Relaxed structures from a DFT study of interstitial H in amorphous In-Ga-Zn oxide (In:Ga:Zn = 2:1:1)

They can include metastable forms and reference structures, such as a clean host or a free molecule. Learned potentials proposed many of the starting structures, and made any amorphous part.

A periodic cell (Ga18HIn36O99Zn18, charge +1), relaxed in r2SCAN:
172
Lattice="13.0108 0 0 0 13.0108 0 0 0 13.0108" pbc="T T T"
In 12.212 0.492 0.222
O 7.308 3.403 0.179
Zn 5.174 6.334 0.19
O 5.805 10.451 0.203
Zn 8.022 5.211 0.305
O 8.946 6.945 0.277
O 11.663 6.837 0.417
Zn 4.296 3.245 0.678
Zn 10.456 11.023 0.673
O 5.34 1.433 0.809
O 12.808 4.05 0.772
In 1.313 10.664 0.759
Ga 7.17 1.714 0.909
Ga 0.199 5.848 1.028
O 6.415 7.565 1.105
O 3.234 9.882 1.282
O 4.527 4.988 1.351
Zn 11.055 3.363 1.529
O 9.618 4.727 1.457
O 0.583 8.758 1.45
Zn 2.512 7.941 1.558
Zn 1.007 2.707 1.659
O 2.906 2.419 1.771
O 12.342 11.175 1.831
In 3.484 0.431 1.884
O 12.839 1.075 2.075
O 1.686 6.251 2.065
In 10.267 6.765 2.091
Zn 5.999 10.706 2.089
O 8.222 1.73 2.408
O 9.725 11.785 2.37
O 1.918 11.919 2.503
O 10.395 8.866 2.567
Zn 12.266 9.379 2.745
O 12.125 5.955 2.896
O 4.792 12.114 2.911
Ga 0.135 12.48 2.865
In 8.593 3.754 2.967
O 7.601 9.905 3.034
Zn 9.387 0.452 3.115
Ga 4.981 4.94 3.112
In 7.024 7.749 3.063
O 6.516 3.926 3.178
Ga 9.402 10.234 3.327
O 5.196 9.372 3.374
In 3.316 10.424 3.377
O 10.638 3.064 3.461
O 0.952 3.414 3.515
O 8.607 6.397 3.502
O 2.692 8.253 3.747
O 5.397 6.622 3.816
In 0.859 6.923 3.86
O 2.995 1.01 4.202
Ga 2.521 2.845 4.235
In 12.215 4.272 4.256
O 3.892 4.118 4.359
O 12.956 8.703 4.478
O 12.961 12.352 4.644
Ga 4.17 7.712 4.686
Ga 6.358 9.886 4.78
Zn 6.548 3.146 4.905
In 4.76 12.967 4.983
O 9.656 0.577 5.124
O 8.533 3.873 5.119
O 9.876 10.582 5.11
O 6.406 1.282 5.343
Ga 8.829 5.801 5.263
O 7.565 8.594 5.331
O 3.262 11.331 5.319
Zn 1.795 12.771 5.253
O 6.386 11.563 5.442
O 0.351 5.669 5.595
O 10.613 5.792 5.591
In 10.088 2.592 5.814
O 5.008 8.986 5.847
In 11.305 11.997 5.791
In 7.857 12.89 6.034
O 12.028 3.135 6.054
O 2.277 3.037 6.157
O 4.015 6.597 6.242
Ga 0.426 9.08 6.185
O 5.83 3.772 6.59
In 3.826 4.499 6.569
O 7.639 6.179 6.562
In 8.862 9.472 6.714
Ga 11.886 6.312 6.756
O 2.159 8.945 6.792
O 12.471 10.496 6.942
O 1.238 0.096 7.037
O 4.215 0.475 7.028
In 0.641 4.02 7.146
In 5.993 7.449 7.078
In 3.851 10.236 7.14
O 12.818 7.757 7.368
O 8.705 11.483 7.471
O 11.222 0.097 7.603
In 5.556 1.923 7.593
O 9.229 2.92 7.786
O 10.111 8.239 7.802
O 7.24 0.698 7.933
In 2.525 1.456 7.873
In 7.286 4.669 7.968
In 2.821 7.312 7.984
O 2.376 5.254 8.084
O 7.368 8.653 8.228
O 12.088 5.166 8.269
In 0.7 11.604 8.285
O 3.874 2.988 8.452
O 4.587 8.516 8.454
O 0.841 2.526 8.622
O 5.723 5.92 8.614
O 5.404 11.021 8.605
Ga 9.996 12.212 8.625
Zn 12.325 1.311 8.823
In 11.809 8.923 8.816
O 2.687 10.939 8.829
Zn 8.748 7.354 8.926
Ga 8.275 1.889 9.048
Zn 7.079 12.084 8.991
O 6.645 2.969 9.166
O 8.82 5.462 9.206
In 10.362 4.057 9.31
Ga 6.12 9.402 9.437
O 10.733 10.778 9.512
H 0.885 3.518 9.71
O 0.31 10.085 9.72
O 9.052 0.286 9.769
Ga 4.169 11.785 9.85
O 2.158 7.837 9.916
O 0.118 12.848 9.878
O 3.246 0.456 9.972
In 3.22 4.206 9.965
O 11.323 2.34 10.127
Zn 12.886 5.875 10.106
Ga 2.092 9.675 10.277
O 7.577 10.672 10.251
Zn 5.574 6.631 10.373
O 1.054 4.22 10.458
O 11.94 7.572 10.479
O 8.676 2.853 10.66
O 5.717 12.655 10.74
O 8.977 8.012 10.802
O 11.255 4.951 11.05
O 3.835 5.83 11.006
O 5.975 8.442 11.035
In 9.528 10.009 10.999
Zn 12.191 11.345 11.033
O 3.737 10.399 11.081
In 6.696 3.668 11.197
In 1.64 0.308 11.322
In 9.633 1.24 11.634
O 4.563 3.104 11.553
Ga 2.569 7.045 11.58
In 10.337 6.677 11.713
In 4.61 1.028 11.795
In 12.41 3.315 11.76
O 6.611 5.676 11.841
O 1.57 9.347 12.044
In 7.085 11.678 12.101
O 11.306 9.854 12.227
O 10.705 12.475 12.191
O 0.679 1.804 12.349
O 0.973 6.453 12.264
In 12.794 8.351 12.4
O 0.48 11.978 12.427
In 7.501 8.353 12.545
O 7.86 0.515 12.667
Ga 4.234 9.607 12.691
O 8.549 10.259 12.839
O 3.149 12.992 12.825
O 3.754 7.76 12.865
O 10.907 2.195 13.006

A periodic cell (Ga18HIn36O99Zn18, charge +1), relaxed in HSE06:
172
Lattice="13.0108 0 0 0 13.0108 0 0 0 13.0108" pbc="T T T"
In 12.212 0.522 0.196
O 7.32 3.366 0.164
Zn 5.175 6.342 0.205
O 5.766 10.498 0.222
Zn 8.026 5.18 0.301
O 8.963 6.91 0.254
O 11.667 6.841 0.423
Zn 4.298 3.233 0.674
Zn 10.464 11.029 0.678
O 5.34 1.414 0.802
O 12.809 4.052 0.754
In 1.291 10.671 0.773
Ga 7.165 1.684 0.898
Ga 0.201 5.849 1.024
O 6.44 7.569 1.087
O 3.208 9.894 1.294
O 4.555 4.973 1.354
O 0.573 8.767 1.443
Zn 11.046 3.377 1.503
O 9.59 4.722 1.493
Zn 2.492 7.954 1.568
Zn 1.008 2.71 1.664
O 2.905 2.4 1.758
In 3.48 0.424 1.882
O 12.343 11.171 1.857
O 12.842 1.07 2.044
O 1.667 6.259 2.08
In 10.259 6.757 2.095
Zn 5.999 10.716 2.104
O 8.211 1.7 2.401
O 9.708 11.757 2.379
O 1.913 11.924 2.512
O 10.397 8.849 2.581
Zn 12.265 9.37 2.757
O 12.113 5.942 2.896
O 4.776 12.127 2.924
Ga 0.132 12.492 2.861
In 8.598 3.698 2.974
In 7.01 7.758 3.046
Zn 9.366 0.421 3.135
Ga 4.996 4.942 3.115
O 7.602 9.883 3.055
O 6.538 3.946 3.205
Ga 9.405 10.211 3.344
O 10.651 3.05 3.442
O 5.195 9.393 3.383
In 3.318 10.435 3.385
O 0.961 3.406 3.52
O 8.604 6.456 3.506
O 5.383 6.643 3.786
O 2.693 8.262 3.752
In 0.846 6.916 3.86
O 2.999 1.019 4.216
Ga 2.53 2.847 4.241
In 12.219 4.255 4.232
O 3.897 4.122 4.353
O 12.976 8.691 4.485
O 12.944 12.404 4.64
Ga 4.165 7.717 4.687
Ga 6.353 9.896 4.793
Zn 6.555 3.153 4.926
In 4.757 12.978 4.994
O 9.631 0.584 5.138
O 8.556 3.87 5.107
O 9.901 10.575 5.12
Ga 8.821 5.807 5.244
O 6.403 1.286 5.349
O 3.266 11.329 5.329
Zn 1.792 12.773 5.259
O 7.555 8.63 5.383
O 6.393 11.585 5.421
O 0.347 5.661 5.578
O 10.596 5.818 5.591
In 10.092 2.585 5.812
O 4.997 8.993 5.845
In 11.323 11.981 5.798
O 12.019 3.154 6.032
In 7.84 12.909 6.054
O 2.287 3.061 6.158
O 4.034 6.6 6.236
Ga 0.434 9.062 6.196
O 7.597 6.158 6.518
O 5.809 3.774 6.603
In 3.825 4.515 6.553
Ga 11.893 6.298 6.73
In 8.862 9.5 6.73
O 2.161 8.912 6.811
O 12.513 10.505 6.93
O 4.22 0.513 7.024
O 1.268 0.086 7.056
In 0.639 4.008 7.126
In 6.011 7.474 7.065
In 3.836 10.219 7.145
O 12.777 7.76 7.359
O 8.701 11.501 7.47
O 11.237 0.064 7.601
In 5.552 1.942 7.612
O 9.266 2.888 7.78
O 10.101 8.302 7.834
In 2.53 1.464 7.872
O 7.225 0.711 7.95
In 7.258 4.701 7.967
In 2.865 7.307 7.999
O 2.4 5.263 8.074
O 12.096 5.155 8.242
O 7.37 8.649 8.238
In 0.709 11.603 8.292
O 4.595 8.524 8.443
O 3.868 2.978 8.48
O 0.847 2.532 8.599
O 5.728 5.959 8.607
O 5.395 11.015 8.617
Ga 9.997 12.21 8.627
Zn 12.336 1.305 8.832
In 11.812 8.923 8.826
O 2.684 10.922 8.832
Zn 8.762 7.362 8.93
Ga 8.288 1.898 9.039
Zn 7.062 12.095 9.006
O 8.837 5.456 9.14
O 6.662 3.001 9.153
In 10.364 4.059 9.282
Ga 6.127 9.4 9.436
O 10.729 10.782 9.528
H 0.884 3.532 9.698
O 0.309 10.08 9.71
O 9.067 0.297 9.761
O 2.183 7.835 9.926
Ga 4.162 11.769 9.86
O 0.127 12.838 9.881
O 3.236 0.43 9.989
In 3.211 4.213 9.955
O 11.331 2.371 10.099
Zn 12.869 5.87 10.059
Ga 2.088 9.667 10.281
O 7.583 10.679 10.251
O 1.054 4.227 10.437
Zn 5.58 6.618 10.384
O 11.961 7.573 10.483
O 8.661 2.829 10.664
O 9.013 8.004 10.805
O 5.705 12.642 10.756
O 11.248 4.958 11.025
O 3.829 5.816 11.007
O 6.012 8.43 11.025
In 9.527 10.005 11
Zn 12.195 11.338 11.041
O 3.733 10.386 11.087
In 6.689 3.642 11.2
In 1.636 0.3 11.329
O 4.575 3.075 11.549
In 9.605 1.225 11.642
Ga 2.578 7.041 11.587
In 12.395 3.322 11.737
In 10.37 6.682 11.719
In 4.6 1.011 11.8
O 6.609 5.643 11.841
O 1.549 9.377 12.045
In 7.07 11.65 12.098
O 11.303 9.851 12.227
O 10.704 12.488 12.213
O 0.66 1.809 12.3
O 0.989 6.473 12.292
In 12.8 8.355 12.406
O 0.472 11.991 12.445
In 7.529 8.312 12.522
O 7.856 0.475 12.671
Ga 4.212 9.628 12.715
O 8.525 10.225 12.818
O 3.136 13.004 12.83
O 3.752 7.774 12.868
O 10.897 2.207 12.973

A periodic cell (Ga18In36O99Zn18), relaxed in r2SCAN:
171
Lattice="13.0108 0 0 0 13.0108 0 0 0 13.0108" pbc="T T T"
In 12.237 0.582 0.171
O 7.321 3.377 0.176
Zn 5.199 6.33 0.22
O 5.81 10.425 0.188
Zn 8.041 5.181 0.268
O 8.928 6.939 0.274
O 11.667 6.856 0.431
Zn 4.294 3.227 0.649
Zn 10.505 11.073 0.677
O 12.843 4.076 0.758
In 1.335 10.702 0.765
O 5.363 1.363 0.861
Ga 7.181 1.689 0.912
Ga 0.213 5.863 1.102
O 6.401 7.601 1.1
O 4.533 4.969 1.35
O 3.24 9.814 1.272
O 9.623 4.732 1.443
Zn 2.447 7.884 1.429
Zn 11.086 3.402 1.481
O 0.593 8.796 1.477
Zn 1.036 2.731 1.628
O 2.927 2.407 1.774
O 12.334 11.175 1.835
In 3.503 0.416 1.904
O 12.871 1.087 2.045
In 10.264 6.769 2.088
Zn 5.993 10.673 2.074
O 1.716 6.238 2.166
O 8.241 1.719 2.407
O 9.724 11.79 2.373
O 1.922 11.903 2.52
O 10.398 8.861 2.59
Zn 12.268 9.387 2.76
Ga 0.127 12.492 2.841
In 8.61 3.74 2.948
O 12.133 5.966 2.895
O 4.789 12.066 2.918
O 7.603 9.907 3.035
Zn 9.408 0.456 3.129
Ga 4.982 4.919 3.11
In 7.012 7.746 3.056
O 6.53 3.92 3.178
Ga 9.404 10.237 3.326
O 10.66 3.067 3.423
O 5.212 9.339 3.375
In 3.312 10.37 3.37
O 0.961 3.395 3.498
O 8.596 6.396 3.48
O 5.391 6.604 3.813
O 2.679 8.281 3.827
In 0.877 6.946 3.909
O 3.009 0.99 4.195
Ga 2.523 2.827 4.227
In 12.233 4.259 4.24
O 3.901 4.092 4.359
O 12.93 8.706 4.503
O 12.95 12.364 4.622
Ga 4.169 7.693 4.694
Ga 6.365 9.876 4.778
Zn 6.554 3.125 4.898
In 4.772 12.94 4.98
O 9.664 0.581 5.135
O 8.542 3.858 5.1
O 9.872 10.599 5.112
Ga 8.817 5.793 5.236
Zn 1.8 12.727 5.218
O 6.418 1.257 5.311
O 7.578 8.593 5.331
O 3.274 11.305 5.314
O 6.397 11.544 5.46
O 0.336 5.653 5.589
O 10.601 5.797 5.55
In 10.087 2.594 5.827
O 5.015 8.974 5.849
In 11.314 12.008 5.799
O 12.033 3.113 6.039
In 7.86 12.889 6.04
O 2.257 3.023 6.138
O 4.007 6.583 6.25
Ga 0.415 9.074 6.207
O 7.61 6.153 6.515
O 5.82 3.742 6.58
In 3.81 4.483 6.565
Ga 11.873 6.299 6.721
In 8.861 9.486 6.717
O 2.139 8.942 6.833
O 12.46 10.497 6.947
O 1.255 0.047 7.004
O 4.228 0.462 7.019
In 6 7.447 7.068
In 3.849 10.221 7.142
In 0.609 3.977 7.192
O 12.791 7.741 7.371
O 8.724 11.497 7.482
O 11.251 0.11 7.612
In 5.533 1.923 7.623
In 2.526 1.438 7.82
O 9.196 2.908 7.779
O 10.099 8.257 7.816
O 7.218 0.684 7.937
In 7.268 4.66 7.949
O 2.292 5.263 8.009
In 2.82 7.301 8.003
O 12.015 5.142 8.22
O 7.366 8.657 8.218
In 0.71 11.594 8.287
O 3.846 3.008 8.44
O 4.574 8.51 8.452
O 5.739 5.94 8.578
O 5.416 11.004 8.6
Ga 10.022 12.233 8.633
O 0.934 2.507 8.66
In 11.8 8.929 8.822
O 2.696 10.928 8.838
Zn 12.387 1.339 8.858
Zn 8.735 7.361 8.937
Ga 8.249 1.879 9.048
Zn 7.097 12.059 8.993
O 6.625 2.962 9.166
O 8.792 5.468 9.165
In 10.302 4.042 9.336
Ga 6.11 9.378 9.439
O 10.746 10.795 9.523
O 0.319 10.07 9.701
O 9.052 0.291 9.77
In 2.845 4.133 9.859
O 2.151 7.813 9.948
Ga 4.187 11.761 9.854
O 0.14 12.837 9.882
O 3.281 0.428 9.985
Zn 12.799 5.894 9.961
O 11.328 2.348 10.117
Ga 2.106 9.656 10.286
O 7.587 10.65 10.258
Zn 5.524 6.558 10.365
O 11.964 7.584 10.493
O 8.653 2.86 10.647
O 1.001 4.58 10.657
O 5.739 12.623 10.749
O 9.003 8.021 10.803
O 3.792 5.689 10.862
O 11.179 4.96 11.037
O 5.994 8.381 11.007
In 9.546 10.021 11.012
Zn 12.226 11.344 11.048
O 3.786 10.344 11.057
In 6.626 3.634 11.208
In 1.669 0.313 11.316
Ga 2.585 6.881 11.533
In 9.654 1.275 11.622
O 4.579 3.021 11.63
In 12.534 3.406 11.654
In 10.357 6.696 11.736
In 4.632 0.967 11.838
O 6.584 5.646 11.849
O 1.538 9.478 12.042
In 7.106 11.667 12.109
O 11.325 9.875 12.231
O 10.718 12.508 12.197
O 0.743 1.856 12.306
In 12.824 8.375 12.422
O 1.099 6.641 12.544
In 7.501 8.35 12.526
O 0.475 12.036 12.451
O 7.88 0.513 12.655
Ga 4.242 9.557 12.678
O 3.775 7.709 12.783
O 8.561 10.252 12.848
O 10.95 2.259 12.946
O 3.152 12.937 12.852

A periodic cell (Ga18In36O99Zn18), relaxed in HSE06:
171
Lattice="13.0108 0 0 0 13.0108 0 0 0 13.0108" pbc="T T T"
In 12.243 0.607 0.146
O 7.354 3.338 0.186
Zn 5.198 6.328 0.232
O 5.782 10.459 0.21
Zn 8.044 5.157 0.277
O 8.939 6.91 0.256
O 11.667 6.863 0.431
Zn 4.327 3.196 0.682
O 12.842 4.082 0.737
Zn 10.521 11.081 0.686
In 1.326 10.708 0.771
O 5.374 1.32 0.901
Ga 7.186 1.655 0.921
Ga 0.205 5.866 1.097
O 6.418 7.604 1.079
O 3.222 9.808 1.279
O 4.569 4.949 1.36
Zn 2.415 7.885 1.395
Zn 11.075 3.416 1.45
O 9.604 4.736 1.481
O 0.578 8.809 1.462
Zn 1.039 2.733 1.618
O 2.939 2.401 1.83
O 12.335 11.177 1.846
In 3.503 0.404 1.933
O 12.89 1.077 2.012
In 10.255 6.768 2.094
Zn 5.995 10.681 2.095
O 1.694 6.253 2.168
O 8.246 1.688 2.41
O 9.714 11.762 2.386
O 1.918 11.888 2.537
O 10.401 8.848 2.604
Zn 12.266 9.386 2.765
Ga 0.126 12.497 2.835
O 12.123 5.962 2.885
O 4.775 12.058 2.944
In 8.622 3.688 2.954
In 6.995 7.759 3.033
Ga 5.016 4.922 3.117
O 7.606 9.889 3.062
Zn 9.395 0.421 3.159
O 6.56 3.931 3.21
Ga 9.408 10.216 3.348
O 10.676 3.055 3.396
O 5.217 9.344 3.389
In 3.315 10.36 3.379
O 0.964 3.399 3.485
O 8.584 6.454 3.477
O 5.388 6.622 3.792
O 2.681 8.285 3.845
In 0.868 6.953 3.902
O 3.017 0.986 4.209
Ga 2.546 2.827 4.165
In 12.234 4.25 4.202
O 3.913 4.096 4.342
O 12.954 8.71 4.505
O 12.931 12.4 4.613
Ga 4.173 7.695 4.696
Ga 6.366 9.878 4.798
Zn 6.569 3.113 4.923
In 4.777 12.941 4.994
O 8.569 3.857 5.09
O 9.899 10.594 5.127
O 9.646 0.584 5.158
Ga 8.796 5.804 5.215
Zn 1.799 12.702 5.207
O 6.431 1.239 5.285
O 3.284 11.296 5.327
O 7.581 8.625 5.385
O 10.568 5.857 5.541
O 6.402 11.551 5.462
O 0.311 5.661 5.561
In 10.087 2.587 5.829
In 11.332 11.997 5.811
O 5.011 8.973 5.854
O 12.013 3.144 6.004
O 2.254 3.057 6.096
In 7.842 12.903 6.065
O 4.024 6.58 6.243
Ga 0.424 9.07 6.214
In 3.808 4.494 6.522
O 7.55 6.121 6.466
O 5.795 3.723 6.596
Ga 11.858 6.309 6.695
In 8.865 9.514 6.738
O 2.142 8.922 6.847
O 12.505 10.513 6.943
O 1.275 0.035 7.002
O 4.225 0.516 7.008
In 0.591 4.002 7.137
In 6.017 7.467 7.062
In 3.842 10.207 7.152
O 12.753 7.754 7.358
O 8.721 11.516 7.487
O 11.264 0.086 7.614
In 2.501 1.497 7.714
In 5.51 1.943 7.685
O 9.226 2.874 7.777
In 7.231 4.685 7.947
O 10.094 8.316 7.851
O 7.192 0.697 7.958
O 2.283 5.286 7.96
In 2.855 7.304 8.003
O 12.005 5.148 8.185
O 7.368 8.651 8.229
In 0.731 11.605 8.3
O 3.81 3.015 8.45
O 4.58 8.518 8.443
O 0.927 2.539 8.593
O 5.74 5.975 8.573
O 5.412 10.998 8.621
Ga 10.025 12.234 8.638
In 11.81 8.941 8.829
O 2.7 10.916 8.846
Zn 12.402 1.346 8.864
Zn 8.749 7.365 8.941
Ga 8.256 1.884 9.042
Zn 7.085 12.068 9.02
O 8.801 5.46 9.095
O 6.637 2.992 9.168
In 10.297 4.043 9.311
Ga 6.12 9.371 9.442
O 10.745 10.803 9.541
O 0.322 10.076 9.696
O 9.06 0.3 9.765
In 2.768 4.17 9.786
Zn 12.761 5.898 9.923
O 2.171 7.815 9.943
Ga 4.187 11.743 9.878
O 0.163 12.846 9.885
O 3.304 0.398 10.053
O 11.338 2.379 10.092
Ga 2.104 9.65 10.291
O 7.6 10.646 10.262
Zn 5.516 6.531 10.378
O 11.969 7.597 10.496
O 0.965 4.595 10.637
O 8.645 2.837 10.651
O 3.759 5.661 10.837
O 9.027 8.011 10.807
O 5.746 12.596 10.782
O 11.154 4.968 11.014
O 6.019 8.363 10.999
In 9.55 10.009 11.012
O 3.78 10.329 11.072
Zn 12.234 11.347 11.054
In 6.635 3.598 11.233
In 1.678 0.315 11.333
Ga 2.586 6.876 11.525
In 9.63 1.261 11.634
In 12.515 3.415 11.633
O 4.651 2.961 11.691
In 10.378 6.701 11.742
In 4.638 0.923 11.877
O 6.576 5.609 11.853
O 1.517 9.495 12.041
In 7.107 11.633 12.117
O 11.322 9.878 12.23
O 10.724 12.525 12.215
O 0.731 1.869 12.27
In 12.823 8.383 12.423
In 7.522 8.31 12.502
O 0.478 12.049 12.461
O 1.112 6.663 12.557
O 7.883 0.474 12.668
Ga 4.237 9.561 12.698
O 3.778 7.707 12.77
O 8.543 10.211 12.829
O 10.945 2.265 12.916
O 3.134 12.957 12.899

A periodic cell (Ga18HIn36O99Zn18, charge +1), relaxed in r2SCAN:
172
Lattice="13.0108 0 0 0 13.0108 0 0 0 13.0108" pbc="T T T"
In 12.22 0.506 0.213
O 7.31 3.389 0.172
Zn 5.181 6.327 0.196
O 5.799 10.463 0.203
Zn 8.034 5.193 0.288
O 8.952 6.929 0.262
O 11.67 6.827 0.416
Zn 4.293 3.239 0.674
Zn 10.471 11.023 0.673
O 5.346 1.416 0.813
O 12.829 4.045 0.774
In 1.311 10.66 0.77
Ga 7.175 1.699 0.902
Ga 0.215 5.844 1.041
O 6.418 7.568 1.097
O 3.233 9.874 1.291
O 4.529 4.979 1.355
Zn 11.065 3.366 1.507
O 9.619 4.716 1.451
O 0.586 8.753 1.46
Zn 2.514 7.932 1.555
Zn 1.015 2.706 1.673
O 2.911 2.404 1.767
O 12.346 11.172 1.843
In 3.492 0.421 1.882
O 12.843 1.075 2.073
O 1.699 6.246 2.091
In 10.266 6.758 2.08
Zn 6 10.701 2.088
O 8.224 1.718 2.403
O 9.728 11.777 2.366
O 1.923 11.92 2.507
O 10.395 8.858 2.56
Zn 12.263 9.375 2.747
O 12.127 5.956 2.889
O 4.792 12.108 2.918
Ga 0.141 12.484 2.868
In 8.592 3.74 2.958
O 7.601 9.9 3.037
Zn 9.392 0.444 3.112
Ga 4.974 4.928 3.118
In 7.015 7.742 3.055
O 6.514 3.919 3.186
Ga 9.403 10.224 3.32
O 10.642 3.058 3.448
O 5.197 9.369 3.371
In 3.315 10.42 3.386
O 0.957 3.411 3.53
O 8.599 6.39 3.486
O 5.387 6.617 3.81
O 2.689 8.264 3.761
In 0.856 6.933 3.863
O 2.994 1.012 4.224
In 12.208 4.275 4.243
Ga 2.518 2.84 4.261
O 3.889 4.11 4.378
O 12.95 8.708 4.483
O 12.966 12.367 4.649
Ga 4.165 7.706 4.688
Ga 6.362 9.881 4.777
Zn 6.55 3.136 4.91
In 4.764 12.963 4.983
O 9.66 0.565 5.12
O 8.536 3.859 5.112
O 9.882 10.564 5.105
Ga 8.82 5.79 5.244
O 6.41 1.273 5.342
O 7.561 8.582 5.333
O 3.255 11.335 5.33
Zn 1.791 12.778 5.271
O 6.385 11.556 5.445
O 0.33 5.687 5.584
O 10.604 5.796 5.567
In 10.095 2.584 5.808
O 5.009 8.983 5.843
In 11.305 11.983 5.78
O 12.037 3.131 6.045
In 7.858 12.883 6.033
O 2.266 3.032 6.187
O 4.017 6.593 6.245
Ga 0.434 9.079 6.187
O 7.63 6.161 6.542
O 5.823 3.755 6.596
In 3.83 4.499 6.591
In 8.874 9.45 6.707
Ga 11.846 6.338 6.753
O 2.164 8.942 6.801
O 12.485 10.502 6.934
O 4.231 0.464 7.036
O 1.224 0.126 7.059
In 0.635 4.077 7.111
In 6.003 7.447 7.067
In 3.86 10.23 7.139
O 12.824 7.755 7.365
O 8.699 11.46 7.462
O 11.202 0.072 7.596
In 5.555 1.92 7.614
O 9.236 2.904 7.781
O 10.133 8.203 7.782
O 7.243 0.689 7.934
In 2.552 1.44 7.879
In 7.287 4.663 7.963
In 2.829 7.31 7.991
O 2.354 5.256 8.066
O 12.065 5.163 8.24
O 7.384 8.643 8.223
In 0.711 11.593 8.283
O 4.599 8.512 8.45
O 3.849 2.984 8.487
O 0.784 2.515 8.605
O 5.729 5.921 8.598
O 5.41 11.011 8.604
Ga 9.981 12.18 8.621
Zn 12.25 1.246 8.835
In 11.818 8.897 8.831
O 2.693 10.935 8.828
Zn 8.758 7.343 8.924
Ga 8.282 1.879 9.044
Zn 7.076 12.078 8.992
O 6.645 2.962 9.165
O 8.821 5.452 9.191
In 10.361 4.048 9.311
H 0.829 3.152 9.424
Ga 6.131 9.391 9.432
O 10.736 10.753 9.505
O 0.316 10.077 9.718
O 9.064 0.277 9.766
Ga 4.176 11.775 9.849
O 2.175 7.833 9.927
O 0.126 12.838 9.877
O 3.242 0.446 9.965
In 3.122 4.188 10.008
O 11.33 2.33 10.125
Zn 12.916 5.826 10.086
O 7.585 10.667 10.248
Ga 2.099 9.669 10.284
O 1.032 4.214 10.444
Zn 5.572 6.61 10.364
O 11.979 7.537 10.476
O 8.675 2.845 10.652
O 5.72 12.65 10.734
O 9.007 8.003 10.79
O 11.25 4.932 11.044
O 3.841 5.812 10.997
O 5.995 8.422 11.021
In 9.535 10.003 11.007
Zn 12.199 11.331 11.037
O 3.748 10.389 11.078
In 6.682 3.656 11.195
In 1.653 0.279 11.333
In 9.649 1.244 11.627
O 4.554 3.089 11.568
Ga 2.586 7.028 11.585
In 12.484 3.332 11.731
In 10.36 6.663 11.707
In 4.617 1.017 11.801
O 6.611 5.664 11.838
O 1.569 9.366 12.049
In 7.091 11.671 12.099
O 11.316 9.844 12.227
O 10.713 12.471 12.191
O 0.706 1.788 12.344
O 1.006 6.475 12.321
In 12.809 8.339 12.403
O 0.476 11.972 12.436
In 7.511 8.332 12.531
O 7.871 0.508 12.657
Ga 4.231 9.61 12.7
O 8.549 10.245 12.838
O 3.165 12.96 12.824
O 3.767 7.76 12.864
O 10.933 2.204 12.982
